Relaxed crystal structures

K2(H3PO4)(SeO4) (Pc), relaxed in HSE06:
{"group": "Pc", "cell": {"a": 7.357, "b": 7.536, "c": 9.691, "beta": 128.91}, "sites": [["K", "2a", 0, 0.0461, 0], ["K", "2a", 0.205, 0.4443, 0.4091], ["H", "2a", 0.4737, 0.2522, 0.8135], ["H", "2a", 0.57, 0.2365, 0.1719], ["H", "2a", 0.7065, 0.1768, 0.5948], ["P", "2a", 0.4443, 0.0392, 0.9576], ["Se", "2a", 0.7466, 0.4549, 0.4459], ["O", "2a", 0.2495, 0.0885, 0.3784], ["O", "2a", 0.4232, 0.1992, 0.0492], ["O", "2a", 0.445, 0.12, 0.8087], ["O", "2a", 0.4899, 0.4532, 0.7982], ["O", "2a", 0.6917, 0.0419, 0.6014], ["O", "2a", 0.7518, 0.37, 0.605], ["O", "2a", 0.7844, 0.2917, 0.353], ["O", "2a", 0.9567, 0.402, 0.0311]]}

KSnO(AsO4) (Pna21), relaxed in HSE06:
{"group": "Pna2_1", "cell": {"a": 13.51, "b": 6.725, "c": 11.001}, "sites": [["K", "4a", 0.1122, 0.1892, 0], ["K", "4a", 0.1312, 0.7758, 0.2631], ["Sn", "4a", 0.1257, 0.5003, 0.5619], ["Sn", "4a", 0.2501, 0.2542, 0.3108], ["As", "4a", 0.002, 0.6647, 0.8129], ["As", "4a", 0.1774, 0.0027, 0.5596], ["O", "4a", 0.0112, 0.4929, 0.431], ["O", "4a", 0.0117, 0.519, 0.6884], ["O", "4a", 0.0968, 0.1873, 0.2905], ["O", "4a", 0.1019, 0.8084, 0.5331], ["O", "4a", 0.0993, 0.8158, 0.8349], ["O", "4a", 0.1036, 0.1975, 0.5865], ["O", "4a", 0.2227, 0.4723, 0.4269], ["O", "4a", 0.2309, 0.5467, 0.6842], ["O", "4a", 0.2428, 0.4693, 0.1749], ["O", "4a", 0.2482, 0.526, 0.9374]]}

K2ZrSi3O9 (P63/m), relaxed in HSE06:
{"group": "P6_3/m", "cell": {"a": 6.957, "c": 10.25}, "sites": [["K", "4f", "1/3", "2/3", 0.057], ["Zr", "2b", 0, 0, 0], ["Si", "6h", 0.3861, 0.1278, 0.25], ["O", "6h", 0.4875, 0.3978, 0.25], ["O", "12i", 0.0217, 0.7663, 0.6169]]}

KSbTeO6 (P-31c), relaxed in HSE06:
{"group": "P-31c", "cell": {"a": 5.236, "c": 12.103}, "sites": [["K", "2b", 0, 0, 0], ["Sb", "2c", "1/3", "2/3", 0.25], ["Te", "2d", "2/3", "1/3", 0.25], ["O", "12i", 0.0087, 0.3877, 0.66]]}

KSbTeO6 (Imma), relaxed in HSE06:
{"group": "Imma", "cell": {"a": 7.135, "b": 7.188, "c": 10.148}, "sites": [["K", "4e", 0, 0.25, 0.6174], ["Te", "4a", 0, 0, 0], ["Sb", "4c", 0.25, 0.25, 0.25], ["O", "4e", 0, 0.25, 0.9312], ["O", "4e", 0, 0.25, 0.325], ["O", "16j", 0.1934, 0.049, 0.1231]]}

TeO3 (R-3c), no spin, relaxed in HSE06:
{"group": "R-3c", "cell": {"a": 4.958, "c": 13.006}, "sites": [["Te", "6b", 0, 0, 0], ["O", "18e", 0.6282, 0, 0.25]]}

TeO2 (P41212), no spin, relaxed in HSE06:
{"group": "P4_12_12", "cell": {"a": 4.885, "c": 7.725}, "sites": [["Te", "4a", 0.0361, 0.0361, 0], ["O", "8b", 0.1434, 0.2638, 0.1823]]}

K3LiPtO4 (C2/c), relaxed in HSE06:
{"group": "C2/c", "cell": {"a": 10.691, "b": 9.685, "c": 5.915, "beta": 104.23}, "sites": [["K", "4e", 0, 0.0888, 0.25], ["K", "8f", 0.1588, 0.4058, 0.4794], ["Li", "4e", 0, 0.7725, 0.25], ["Pt", "4c", 0.25, 0.25, 0], ["O", "8f", 0.0931, 0.3256, 0.0259], ["O", "8f", 0.1549, 0.1416, 0.7285]]}

K6MgO4 (P63mc), relaxed in HSE06:
{"group": "P6_3mc", "cell": {"a": 8.489, "c": 6.6}, "sites": [["K", "6c", 0.1444, 0.8556, 0], ["K", "6c", 0.464, 0.536, 0.3245], ["Mg", "2b", "1/3", "2/3", 0.7195], ["O", "2b", "1/3", "2/3", 0.0238], ["O", "6c", 0.2018, 0.7982, 0.6196]]}
